Relaxed structures from a DFT study of these cases:
- solid Ta(acac)(OEt)4; molecular crystal, 4 formula units per primitive cell
- gaseous Ta(acac)(OEt)4; 4 formula units per primitive cell

They can include metastable forms, forms that only their symmetry keeps from distorting, and reference structures, such as a clean host or a free molecule. Many lattices were held, and may come from another functional.

The crystal (TaC13H27O6), relaxed in rev-vdW-DF2 with the lattice free:
{"group": "P2_1/c", "cell": {"a": 8.324, "b": 14.842, "c": 16.258, "beta": 120.17}, "sites": [["C", "4e", 0.0368, 0.5423, 0.2946], ["C", "4e", 0.0841, 0.0036, 0.8791], ["C", "4e", 0.0878, 0.0091, 0.2964], ["C", "4e", 0.1256, 0.0616, 0.3831], ["C", "4e", 0.1671, 0.6506, 0.0096], ["C", "4e", 0.1805, 0.7472, 0.043], ["C", "4e", 0.1894, 0.1862, 0.7709], ["C", "4e", 0.2281, 0.5342, 0.4732], ["C", "4e", 0.3021, 0.2349, 0.2674], ["C", "4e", 0.3487, 0.2168, 0.0304], ["C", "4e", 0.3997, 0.0054, 0.2269], ["C", "4e", 0.4157, 0.5256, 0.2667], ["C", "4e", 0.4666, 0.2023, 0.5837], ["H", "4e", 0.0306, 0.6217, 0.9904], ["H", "4e", 0.0572, 0.0275, 0.4177], ["H", "4e", 0.0683, 0.7116, 0.4865], ["H", "4e", 0.0736, 0.131, 0.3659], ["H", "4e", 0.1028, 0.6072, 0.2997], ["H", "4e", 0.1419, 0.1433, 0.707], ["H", "4e", 0.1655, 0.5493, 0.5175], ["H", "4e", 0.1838, 0.6479, 0.9466], ["H", "4e", 0.2156, 0.1918, 0.2054], ["H", "4e", 0.2185, 0.238, 0.9671], ["H", "4e", 0.2759, 0.0611, 0.4347], ["H", "4e", 0.276, 0.6086, 0.0661], ["H", "4e", 0.2765, 0.1434, 0.8337], ["H", "4e", 0.2848, 0.0388, 0.1636], ["H", "4e", 0.2914, 0.5958, 0.4645], ["H", "4e", 0.3006, 0.0057, 0.7026], ["H", "4e", 0.3133, 0.177, 0.0763], ["H", "4e", 0.3149, 0.7226, 0.559], ["H", "4e", 0.3365, 0.0169, 0.0117], ["H", "4e", 0.3547, 0.1932, 0.332], ["H", "4e", 0.3909, 0.1573, 0.6073], ["H", "4e", 0.3913, 0.5989, 0.2631], ["H", "4e", 0.3987, 0.0331, 0.2899], ["H", "4e", 0.4127, 0.0011, 0.829], ["H", "4e", 0.4216, 0.2403, 0.7623], ["H", "4e", 0.4245, 0.1728, 0.0068], ["H", "4e", 0.4987, 0.662, 0.9627], ["O", "4e", 0.0111, 0.0794, 0.8829], ["O", "4e", 0.0329, 0.2165, 0.7755], ["O", "4e", 0.1653, 0.748, 0.6259], ["O", "4e", 0.173, 0.5672, 0.812], ["O", "4e", 0.3647, 0.7301, 0.8352], ["O", "4e", 0.365, 0.5884, 0.7214], ["Ta", "4e", 0.1816, 0.669, 0.7225]]}

A free molecule (13 C, 27 H, 6 O and 1 Ta atoms), relaxed in rev-vdW-DF2:
47
pbc="F F F"
H -0.496 1.137 3.927
H -2.22 -0.397 4.367
H -2.122 -1.862 3.335
H -3.331 -0.623 2.976
H 1.218 2.729 3.731
H 1.236 3.545 2.132
H 2.435 2.294 2.486
H -3.967 3.839 -0.231
H -4.084 2.438 -1.336
H -2.831 3.679 -1.602
H 2.938 -3.244 1.858
H 3.262 -2.566 0.237
H 1.92 -3.717 0.468
H -0.076 -3.86 -3.404
H 0.826 -2.423 -2.841
H -0.516 -2.234 -4.005
H -2.986 1.794 0.838
H -1.731 3.035 0.571
H 2.08 -0.893 1.706
H 0.737 -2.046 1.936
H -0.775 -3.184 -1.08
H -2.135 -3.049 -2.235
H 2.266 -0.139 -4.039
H 3.707 0.857 -3.686
H 2.148 1.641 -4.072
H 2.615 1.716 -1.594
H 2.726 -0.068 -1.561
O -1.395 -0.504 1.179
O 0.626 1.339 0.803
O -1.681 1.427 -0.711
O 0.927 -1.262 0.038
O -1.313 -1.271 -1.632
O 0.852 0.71 -1.916
C -0.457 0.879 2.87
C -1.339 -0.106 2.401
C 0.477 1.548 2.06
C -2.304 -0.776 3.341
C 1.387 2.588 2.656
C -3.385 3.122 -0.832
C 2.468 -2.883 0.93
C -0.169 -2.798 -3.126
C -2.426 2.343 0.055
C 1.526 -1.725 1.225
C -1.144 -2.639 -1.97
C 2.616 0.787 -3.559
C 2.256 0.79 -2.082
Ta -0.365 0.034 -0.612

A free molecule (13 C, 27 H, 6 O and 1 Ta atoms), relaxed in rev-vdW-DF2:
47
pbc="F F F"
H 1.252 -3.197 1.23
H -0.735 -3.875 2.297
H -2.225 -3.228 1.531
H -1.613 -2.487 3.016
H 3.342 -2.706 0.266
H 3.725 -0.955 0.343
H 3.235 -1.673 -1.198
H 2.167 3.011 2.176
H 2.733 1.545 1.336
H 2.961 1.706 3.106
H -0.155 -2.975 -3.51
H 0.899 -1.866 -2.587
H -0.035 -1.255 -3.977
H -4.725 0.729 1.109
H -4.539 1.543 2.69
H -3.412 0.237 2.213
H 0.473 1.64 3.432
H 1.042 0.168 2.607
H -1.257 -2.333 -1.354
H -2.181 -1.713 -2.747
H -2.331 2.493 1.95
H -3.647 2.992 0.843
H 2.417 2.132 -3.853
H 2.366 1.062 -2.418
H 2.588 2.82 -2.212
H 0.052 1.45 -3.33
H 0.272 3.215 -3.13
O -1.137 -0.901 0.937
O 1.244 -0.22 -0.253
O 0.045 1.544 1.43
O -1.133 -0.304 -1.702
O -2.371 1.568 0.109
O 0.114 2.146 -1.392
C 0.819 -2.252 0.905
C -0.513 -1.977 1.257
C 1.633 -1.362 0.186
C -1.303 -2.964 2.073
C 3.066 -1.713 -0.11
C 2.281 1.92 2.266
C -0.058 -1.948 -3.123
C -3.993 1.096 1.844
C 0.926 1.264 2.496
C -1.224 -1.617 -2.199
C -3.069 2.125 1.211
C 2.077 2.049 -2.808
C 0.567 2.227 -2.731
Ta -0.642 0.837 -0.228
